Relaxed surfaces of YGe2 (I41/amd)

Miller indices refer to the conventional cell with roughly a = 4.1 Å, c = 15.0 Å. A slab's termination, or an adsorbate's site, needn't be the most stable one. Unless it was free, the lattice is the bulk crystal's, which may come from another functional.

A (107) slab (24 Ge and 12 Y atoms), relaxed in PBEsol with the first 12 atoms held:
36
Lattice="3.9293 0 0 -1.9647 16.0077 0 0 0 26.0456" pbc="T T F"
Ge 0 14.889 11.672
Y 0 1.225 11.766
Ge 1.965 3.568 11.86
Ge 1.965 6.042 12.174
Y 0 8.385 12.269
Ge 1.965 10.727 12.363
Ge 0 11.513 13.683
Y 1.965 13.856 13.777
Ge 1.965 0.192 13.871
Ge 1.965 2.666 14.185
Y 0 5.009 14.28
Ge 1.965 7.352 14.374
Ge 1.966 10.774 7.758
Ge 1.964 6.191 7.886
Ge 1.964 13.227 8.011
Y 0 8.468 8.198
Ge 0.001 1.616 8.38
Y 0 15.474 8.748
Ge 1.965 2.565 9.489
Y 0 4.877 9.838
Ge 1.966 9.742 10.049
Ge 1.966 7.253 10.069
Y 0 11.891 10.24
Ge 1.965 14.031 10.403
Ge 0 8.21 15.643
Y 1.964 10.35 15.805
Ge -0.001 12.499 15.997
Ge -0.001 14.988 15.977
Y 0 1.356 16.207
Ge 1.964 3.668 16.557
Y 1.964 6.767 17.297
Ge -0.001 4.617 17.665
Y 1.964 13.773 17.847
Ge 0.001 9.014 18.034
Ge 1.965 0.043 18.16
Ge -0.001 11.467 18.288

A (001) slab (16 Ge and 8 Y atoms), relaxed in PBEsol with the first 10 atoms held:
24
Lattice="5.5569 0 0 0 5.5569 0 0 0 31.6839" pbc="T T F"
Y 0 0 13.026
Y 2.778 2.778 13.026
Ge 2.778 0 14.306
Ge 0 2.778 14.306
Ge 4.168 1.389 15.842
Ge 1.389 4.168 15.842
Y 1.389 1.389 17.122
Y 4.168 4.168 17.122
Ge 4.168 1.389 18.402
Ge 1.389 4.168 18.402
Ge 1.389 1.389 8.076
Y 4.168 1.389 9.316
Y 1.389 4.168 9.316
Ge 4.168 4.168 9.87
Ge 1.389 1.389 10.515
Ge 5.438 2.897 11.72
Ge 2.897 5.438 11.72
Ge 2.814 2.814 19.917
Ge 5.521 5.521 19.917
Y 2.762 0.017 21.002
Y 0.017 2.762 21.002
Ge 0.056 0.056 22.411
Ge 2.723 2.723 22.411
Ge 4.168 4.168 23.682
